Relaxed structures from a DFT study of Al vacancy in Al3Y (P63/mmc)

They can include metastable forms and reference structures, such as a clean host or a free molecule. Learned potentials proposed many of the starting structures, and made any amorphous part.

A periodic cell (Al71Y24), relaxed in r2SCAN:
95
Lattice="6.2992 -10.9106 0 -6.2992 -10.9106 0 0 0 -13.7064" pbc="T T T"
Y 0 -18.191 -12.565
Al -1.785 -15.585 -12.565
Al 1.785 -15.585 -12.565
Y -3.14 -12.73 -12.565
Y 3.14 -12.73 -12.565
Al 0 -12.46 -12.565
Al -4.926 -10.126 -12.565
Al -1.361 -10.113 -12.565
Al 1.36 -10.113 -12.565
Al 4.926 -10.126 -12.565
Y 0 -7.284 -12.565
Al -3.142 -7.048 -12.565
Al 3.142 -7.048 -12.565
Al -1.776 -4.675 -12.565
Al 1.776 -4.675 -12.565
Al 0 -1.591 -12.565
Al 0 -20.246 -10.283
Al -1.786 -17.163 -10.279
Al 1.786 -17.163 -10.279
Al -3.15 -14.787 -10.278
Al 3.15 -14.788 -10.278
Y 0 -14.541 -10.298
Al -4.925 -11.711 -10.285
Al -1.365 -11.686 -10.259
Al 1.365 -11.686 -10.259
Al 4.925 -11.711 -10.285
Al 0 -9.325 -10.264
Y -3.15 -9.1 -10.278
Y 3.15 -9.1 -10.278
Al -1.763 -6.263 -10.266
Al 1.762 -6.263 -10.266
Y 0 -3.642 -10.282
Y 0 -18.193 -7.999
Al -1.771 -15.57 -8.003
Al 1.771 -15.569 -8.003
Y -3.152 -12.729 -7.998
Y 3.152 -12.729 -7.998
Al 0 -12.485 -7.994
Al -4.928 -10.125 -7.996
Al -1.353 -10.112 -7.971
Al 1.353 -10.112 -7.971
Al 4.928 -10.125 -7.996
Y 0 -7.283 -7.961
Al -3.146 -7.046 -7.992
Al 3.145 -7.046 -7.992
Al -1.778 -4.666 -7.993
Al 1.778 -4.666 -7.993
Al 0 -1.587 -7.996
Al 0 -20.246 -5.712
Al -1.769 -17.148 -5.712
Al 1.769 -17.148 -5.712
Al -3.148 -14.766 -5.712
Al 3.147 -14.765 -5.712
Y 0 -14.51 -5.712
Al -4.919 -11.709 -5.712
Al 4.918 -11.709 -5.712
Al -1.38 -11.636 -5.712
Al 1.381 -11.637 -5.712
Y -3.187 -9.097 -5.712
Y 3.187 -9.097 -5.712
Al -1.792 -6.251 -5.712
Al 1.791 -6.251 -5.712
Y 0 -3.634 -5.712
Al -1.353 -10.112 -3.452
Al 1.353 -10.112 -3.452
Y 0 -7.283 -3.462
Y 0 -18.193 -3.425
Al -1.771 -15.57 -3.421
Al 1.771 -15.569 -3.421
Y -3.152 -12.729 -3.426
Y 3.152 -12.729 -3.425
Al 0 -12.485 -3.43
Al -4.928 -10.125 -3.428
Al 4.928 -10.125 -3.428
Al -3.146 -7.045 -3.432
Al 3.145 -7.046 -3.432
Al -1.778 -4.666 -3.431
Al 1.778 -4.666 -3.431
Al 0 -1.587 -3.428
Al -1.365 -11.686 -1.165
Al 1.365 -11.686 -1.165
Al 0 -9.325 -1.159
Al -1.763 -6.263 -1.157
Al 1.762 -6.263 -1.157
Al 0 -20.245 -1.141
Al -1.786 -17.163 -1.145
Al 1.786 -17.163 -1.145
Al -3.15 -14.787 -1.145
Al 3.15 -14.787 -1.145
Y 0 -14.541 -1.125
Al -4.925 -11.711 -1.139
Al 4.925 -11.711 -1.139
Y -3.15 -9.1 -1.146
Y 3.149 -9.1 -1.146
Y 0 -3.642 -1.142
